Relaxed surfaces of Ta3S4 (P63/m)

Miller indices refer to the conventional cell with roughly a = 9.6 Å, c = 3.3 Å. A slab's termination, or an adsorbate's site, needn't be the most stable one. Unless it was free, the lattice is the bulk crystal's, which may come from another functional.

A (10-10) slab (8 S and 6 Ta atoms), relaxed in RPBE with the first 9 atoms held:
14
Lattice="3.3623 0 0 0 9.7415 0 0 0 21.8575" pbc="T T F"
S 2.522 1.97 6.263
S 0.841 4.887 6.474
S 0.841 8.509 6.626
Ta 2.522 6.713 7.023
Ta 0.841 1.218 7.912
Ta 2.522 3.589 8.127
Ta 0.841 7.775 9.064
S 2.522 5.97 9.293
S 2.522 0 9.408
S 0.841 2.835 9.806
Ta 0.841 0.706 11.356
S 0.841 7.914 11.736
S 2.522 1.781 12.86
Ta 2.522 9.15 13.053

A (10-10) slab (8 S and 6 Ta atoms), relaxed in RPBE with the first 5 atoms held:
14
Lattice="3.3623 0 0 0 9.7415 0 0 0 21.8575" pbc="T T F"
Ta 2.522 9.173 6.312
S 2.522 1.804 6.511
S 0.841 7.932 7.623
Ta 0.841 0.725 8.013
S 0.841 2.885 9.553
S 2.522 5.954 9.907
S 2.522 9.737 9.938
Ta 0.841 7.776 10.222
Ta 2.522 3.658 11.262
Ta 0.841 1.234 11.441
Ta 2.522 6.727 12.226
S 0.841 8.506 12.671
S 0.841 4.927 12.853
S 2.522 1.995 13.091

A (10-10) slab with H added as an adsorbate (1 H, 16 S and 12 Ta atoms), relaxed in RPBE with the first 18 atoms held:
29
Lattice="6.7246 0 0 0 9.7415 0 0 0 21.8575" pbc="T T F"
S 2.522 1.97 6.263
S 5.884 1.97 6.263
S 0.841 4.887 6.474
S 4.203 4.887 6.474
S 0.841 8.509 6.626
S 4.203 8.509 6.626
Ta 2.522 6.713 7.023
Ta 5.884 6.713 7.023
Ta 0.841 1.218 7.912
Ta 4.203 1.218 7.912
Ta 2.522 3.589 8.127
Ta 5.884 3.589 8.127
Ta 0.841 7.775 9.064
Ta 4.203 7.775 9.064
S 2.522 5.97 9.293
S 5.884 5.97 9.293
S 2.522 0 9.408
S 5.884 0 9.408
S 0.841 2.842 9.805
S 4.203 2.845 9.804
Ta 0.84 0.667 11.291
Ta 4.203 0.72 11.342
S 0.842 7.874 11.712
S 4.203 7.952 11.743
S 2.509 1.755 12.821
S 5.896 1.753 12.823
Ta 2.483 9.113 13.081
Ta 5.924 9.112 13.08
H 0.84 9.149 14.237

A (10-10) slab with OH added as an adsorbate (1 H, 1 O, 16 S and 12 Ta atoms), relaxed in RPBE with the first 18 atoms held:
30
Lattice="6.7246 0 0 0 9.7415 0 0 0 21.8575" pbc="T T F"
S 2.522 1.97 6.263
S 5.884 1.97 6.263
S 0.841 4.887 6.474
S 4.203 4.887 6.474
S 0.841 8.509 6.626
S 4.203 8.509 6.626
Ta 2.522 6.713 7.023
Ta 5.884 6.713 7.023
Ta 0.841 1.218 7.912
Ta 4.203 1.218 7.912
Ta 2.522 3.589 8.127
Ta 5.884 3.589 8.127
Ta 0.841 7.775 9.064
Ta 4.203 7.775 9.064
S 2.522 5.97 9.293
S 5.884 5.97 9.293
S 2.522 0 9.408
S 5.884 0 9.408
S 0.84 2.848 9.805
S 4.203 2.84 9.806
Ta 0.84 0.675 11.265
Ta 4.204 0.736 11.367
S 0.841 7.857 11.683
S 4.203 7.99 11.783
S 2.499 1.752 12.84
S 5.908 1.753 12.842
Ta 2.397 9.115 13.081
Ta 6.01 9.115 13.082
O 0.842 9.114 14.635
H 0.842 0.104 15.275

A (10-10) slab with OH added as an adsorbate (1 H, 1 O, 16 S and 12 Ta atoms), relaxed in RPBE with the first 18 atoms held:
30
Lattice="6.7246 0 0 0 9.7415 0 0 0 21.8575" pbc="T T F"
S 2.522 1.97 6.263
S 5.884 1.97 6.263
S 0.841 4.887 6.474
S 4.203 4.887 6.474
S 0.841 8.509 6.626
S 4.203 8.509 6.626
Ta 2.522 6.713 7.023
Ta 5.884 6.713 7.023
Ta 0.841 1.218 7.912
Ta 4.203 1.218 7.912
Ta 2.522 3.589 8.127
Ta 5.884 3.589 8.127
Ta 0.841 7.775 9.064
Ta 4.203 7.775 9.064
S 2.522 5.97 9.293
S 5.884 5.97 9.293
S 2.522 0 9.408
S 5.884 0 9.408
S 0.826 2.851 9.804
S 4.217 2.851 9.804
Ta 0.727 0.721 11.322
Ta 4.317 0.721 11.322
S 0.852 7.936 11.716
S 4.193 7.938 11.715
S 2.522 1.703 12.747
S 5.884 1.794 12.954
Ta 5.884 9.165 13.033
Ta 2.522 9.074 13.116
O 2.505 8.771 15.029
H 2.553 9.336 15.812

A (10-10) slab with S added as an adsorbate (33 S and 24 Ta atoms), relaxed in RPBE with the first 28 atoms held:
57
Lattice="6.7246 0 0 0 9.7415 0 0 0 30.2939" pbc="T T F"
S 2.522 1.948 6.286
S 5.884 1.948 6.286
S 0.841 4.897 6.5
S 4.203 4.897 6.5
S 0.841 8.477 6.689
S 4.203 8.477 6.689
Ta 2.522 6.699 7.13
Ta 5.884 6.699 7.13
Ta 0.841 1.206 7.947
Ta 4.203 1.206 7.947
Ta 2.522 3.633 8.093
Ta 5.884 3.633 8.093
Ta 0.841 7.747 9.14
Ta 4.203 7.747 9.14
S 2.522 5.928 9.449
S 5.884 5.928 9.449
S 2.522 9.706 9.426
S 5.884 9.706 9.426
S 0.841 2.885 9.805
S 4.203 2.885 9.805
Ta 0.841 0.685 11.284
Ta 4.203 0.685 11.284
S 0.841 7.956 11.709
S 4.203 7.956 11.709
S 2.522 1.786 12.732
S 5.884 1.786 12.732
Ta 2.522 9.056 13.157
Ta 5.884 9.056 13.157
S 2.521 6.853 14.629
S 5.884 6.853 14.63
S 4.203 0.002 15.028
S 0.841 9.728 15.031
S 0.84 3.77 15.149
S 4.203 3.744 15.177
Ta 2.5 1.95 15.376
Ta 5.906 1.949 15.376
Ta 0.84 6.143 16.302
Ta 4.203 6.138 16.3
Ta 2.531 8.461 16.547
Ta 5.874 8.461 16.547
Ta 0.84 2.9 17.5
Ta 4.203 2.897 17.538
S 2.523 1.086 17.724
S 5.882 1.086 17.724
S 2.532 4.862 17.837
S 5.873 4.862 17.836
S 0.84 7.738 18.222
S 4.203 7.729 18.23
Ta 0.839 5.514 19.678
Ta 4.204 5.546 19.69
S 0.84 3.019 20.099
S 4.203 3.054 20.248
S 2.519 6.575 21.198
S 5.886 6.576 21.2
Ta 2.424 4.207 21.567
Ta 5.981 4.208 21.567
S 0.84 3.991 23.38

A (10-10) slab with N added as an adsorbate (1 N, 32 S and 24 Ta atoms), relaxed in RPBE with the first 28 atoms held:
57
Lattice="6.7246 0 0 0 9.7415 0 0 0 30.2939" pbc="T T F"
S 2.522 1.948 6.286
S 5.884 1.948 6.286
S 0.841 4.897 6.5
S 4.203 4.897 6.5
S 0.841 8.477 6.689
S 4.203 8.477 6.689
Ta 2.522 6.699 7.13
Ta 5.884 6.699 7.13
Ta 0.841 1.206 7.947
Ta 4.203 1.206 7.947
Ta 2.522 3.633 8.093
Ta 5.884 3.633 8.093
Ta 0.841 7.747 9.14
Ta 4.203 7.747 9.14
S 2.522 5.928 9.449
S 5.884 5.928 9.449
S 2.522 9.706 9.426
S 5.884 9.706 9.426
S 0.841 2.885 9.805
S 4.203 2.885 9.805
Ta 0.841 0.685 11.284
Ta 4.203 0.685 11.284
S 0.841 7.956 11.709
S 4.203 7.956 11.709
S 2.522 1.786 12.732
S 5.884 1.786 12.732
Ta 2.522 9.056 13.157
Ta 5.884 9.056 13.157
S 2.522 6.852 14.638
S 5.883 6.852 14.639
S 4.203 0.006 15.023
S 0.84 9.719 15.037
S 0.84 3.775 15.123
S 4.203 3.746 15.154
Ta 2.492 1.956 15.365
Ta 5.914 1.957 15.365
Ta 0.841 6.137 16.293
Ta 4.202 6.125 16.316
Ta 2.555 8.456 16.553
Ta 5.85 8.456 16.553
Ta 0.843 2.907 17.469
Ta 4.2 2.904 17.497
S 2.528 1.1 17.727
S 5.877 1.103 17.727
S 2.531 4.848 17.815
S 5.874 4.847 17.816
S 0.841 7.74 18.21
S 4.202 7.725 18.242
Ta 0.842 5.52 19.642
Ta 4.2 5.54 19.566
S 0.842 3 20.07
S 4.203 3.116 20.486
S 2.545 6.558 21.185
S 5.861 6.558 21.182
Ta 2.276 4.216 21.631
Ta 6.13 4.215 21.629
N 0.84 4.016 22.885

A (0001) slab (32 S and 24 Ta atoms), relaxed in r2SCAN:
56
Lattice="9.6339 0 0 -4.8169 8.3432 0 0 0 26.5886" pbc="T T F"
S 6.282 0.491 7.271
S 2.101 2.658 7.271
S 6.068 5.195 7.271
S 0 5.562 7.398
Ta 4.059 1.231 7.792
Ta 6.539 2.9 7.792
Ta 3.853 4.213 7.792
S -1.03 2.859 9.05
S 2.856 6.022 9.05
S -1.826 7.806 9.05
Ta 1.232 4.15 9.09
Ta -1.839 5.202 9.09
Ta 0.607 7.335 9.09
S 4.817 2.781 9.306
S 6.551 0.485 10.745
S 1.961 2.428 10.745
S 5.939 5.431 10.745
Ta 4.087 0.902 10.752
Ta 6.809 3.089 10.752
Ta 3.554 4.352 10.752
S 0 5.562 10.768
S 4.817 2.781 12.441
Ta 1.253 4.059 12.414
Ta -1.929 5.229 12.414
Ta 0.676 7.399 12.414
S -1.098 2.883 12.477
S 2.869 5.95 12.477
S -1.771 7.853 12.477
S 6.588 0.491 14.112
S 1.948 2.393 14.112
S 5.915 5.46 14.112
S 0 5.562 14.147
Ta 4.141 0.944 14.175
Ta 6.745 3.114 14.175
Ta 3.564 4.285 14.175
S 4.817 2.781 15.82
S -1.122 2.913 15.844
Ta 1.263 3.991 15.837
Ta -1.992 5.254 15.837
S 2.855 5.915 15.844
Ta 0.73 7.441 15.837
S -1.734 7.858 15.844
S 0 5.562 17.282
S 6.643 0.538 17.539
Ta 4.21 1.008 17.498
S 1.961 2.321 17.539
Ta 6.656 3.142 17.498
Ta 3.585 4.193 17.498
S 5.847 5.484 17.539
Ta 0.964 4.13 18.797
Ta -1.722 5.444 18.797
Ta 0.758 7.113 18.797
S 4.817 2.781 19.191
S -1.251 3.149 19.318
S 2.716 5.685 19.318
S -1.465 7.852 19.318

A (10-10) slab (16 S and 12 Ta atoms), relaxed in r2SCAN with the first 10 atoms held:
28
Lattice="3.3396 0 0 0 9.6339 0 0 0 30.1249" pbc="T T F"
Ta 0.835 6.092 12.41
Ta 2.505 8.359 12.668
Ta 0.835 2.864 13.585
S 2.505 1.079 13.823
S 2.505 4.817 13.929
S 0.835 7.673 14.332
Ta 0.835 5.495 15.793
S 0.835 3.041 16.201
S 2.505 6.593 17.22
Ta 2.505 4.139 17.628
Ta 0.835 0.579 7.546
S 0.835 7.859 7.753
S 2.505 1.821 8.832
Ta 2.505 8.946 9.22
S 2.505 6.789 10.743
S 0.835 0.005 11.143
S 0.835 3.735 11.253
Ta 2.505 1.95 11.494
S 2.505 2.053 19.196
S 0.835 4.906 19.495
S 0.835 8.663 19.46
Ta 2.505 6.864 19.776
Ta 0.835 1.301 20.866
Ta 2.505 3.709 21.01
Ta 0.835 7.883 21.762
S 2.505 6.127 22.204
S 2.505 0.026 22.407
S 0.835 2.973 22.652

A (30-31) slab (40 S and 30 Ta atoms), relaxed in r2SCAN:
70
Lattice="9.6339 0 0 4.8169 13.0378 0 0 0 26.4898" pbc="T T F"
S 6.115 11.693 7.425
S 7.658 0.233 8.07
S 4.871 8.796 8.326
S 3.252 4.253 8.632
Ta 13.44 11.143 8.651
Ta 7.593 12.964 8.849
Ta 4.266 6.424 8.967
S 6.606 5.938 9.057
S 4.806 1.382 9.311
Ta 6.547 10.348 9.431
Ta 5.448 3.881 9.492
S 1.07 1.403 9.574
S 11.62 9.902 9.568
Ta 10.963 12.23 9.664
S 7.667 2.865 10.194
S 8.582 11.365 10.361
Ta 8.373 0.534 10.46
S 4.852 11.332 10.731
Ta 2.893 2.454 10.822
Ta 4.148 8.911 10.879
S 3.027 6.752 10.984
S 6.593 8.559 11.195
Ta 5.502 6.356 11.29
Ta 6.776 12.879 11.379
Ta 6.056 1.716 11.703
S 10.755 3.941 11.676
S 4.789 3.93 11.754
S 11.579 12.43 11.972
S 7.691 5.493 12.425
S 3.742 0.962 12.616
Ta 8.347 3.16 12.553
S 9.642 0.937 12.69
Ta 2.844 5.063 13.021
S 12.676 9.346 13.064
Ta 13.776 11.534 13.126
Ta 5.492 8.996 13.364
S 6.592 11.184 13.426
Ta 1.973 2.43 13.469
S 4.809 6.555 13.8
Ta 6.104 4.333 13.937
S 10.709 6.531 13.874
S 6.76 2 14.065
S 7.689 8.1 14.518
S 9.662 3.562 14.736
S 3.696 3.552 14.813
Ta 8.395 5.776 14.787
Ta 2.858 7.651 15.111
Ta 8.949 1.137 15.2
S 12.675 11.971 15.295
S 1.79 0.74 15.506
Ta 5.486 11.62 15.611
Ta 1.924 5.038 15.668
S 4.782 9.198 15.759
Ta 6.077 6.958 16.03
S 10.686 9.166 16.129
S 6.784 4.628 16.295
Ta 8.305 8.3 16.826
S 3.747 6.09 16.916
S 7.648 10.628 16.922
Ta 9.003 3.612 16.998
Ta 12.721 10.182 17.058
S 9.645 6.111 17.179
S 7.845 1.554 17.433
Ta 0.551 1.068 17.523
Ta 11.675 7.566 17.641
Ta 5.828 9.387 17.839
S 1.565 3.239 17.858
S 4.763 11.735 18.164
S 6.793 7.26 18.42
S 3.519 8.838 19.065

A (10-11) slab (32 S and 24 Ta atoms), relaxed in r2SCAN:
56
Lattice="9.6339 0 0 4.8169 8.9868 0 0 0 26.785" pbc="T T F"
S 6.104 6.292 7.391
S 9.692 6.76 7.431
S 3.257 0.533 7.998
S 2.178 3.964 8.347
Ta 3.922 5.559 8.286
Ta 10.311 8.844 8.61
S 12.546 7.677 8.695
Ta 6.584 4.389 8.766
S 6.543 1.957 9.047
Ta 7.8 7.003 9.092
Ta 4.129 2.452 9.191
Ta 10.906 6.004 9.537
S 8.634 4.844 9.924
S 4.796 4.629 10.195
S 5.937 7.81 10.527
S 9.626 7.856 10.613
Ta 13.215 6.752 10.933
Ta 5.49 1.214 11.3
S 3.041 1.707 11.254
Ta 6.781 5.625 11.405
S 11.62 5.013 11.725
S 12.501 8.892 11.904
Ta 7.687 8.231 12.177
Ta 4.116 3.63 12.314
S 6.577 3.184 12.354
Ta 10.901 7.14 12.668
S 4.831 6 13.143
S 8.519 6.082 13.108
S 4.803 0.205 13.642
S 1.114 0.124 13.677
Ta 13.184 8.052 14.117
S 3.057 3.021 14.431
Ta 5.518 2.575 14.471
Ta 6.764 6.961 14.608
S 11.584 6.3 14.881
S 7.648 1.192 15.06
Ta 2.853 0.581 15.38
S 6.593 4.498 15.531
Ta 4.144 4.991 15.485
Ta 10.87 8.44 15.852
S 4.825 7.336 16.172
S 8.514 7.382 16.258
S 4.838 1.576 16.59
S 1 1.361 16.861
Ta 8.362 0.201 17.248
Ta 5.505 3.753 17.594
S 3.091 4.248 17.738
Ta 6.651 8.189 17.693
Ta 3.05 1.816 18.019
S 11.538 7.515 18.09
Ta 4.139 6.348 18.175
S 7.456 2.241 18.438
Ta 5.712 0.646 18.5
S 6.377 5.672 18.787
S 4.759 8.432 19.354
S 8.347 8.899 19.394
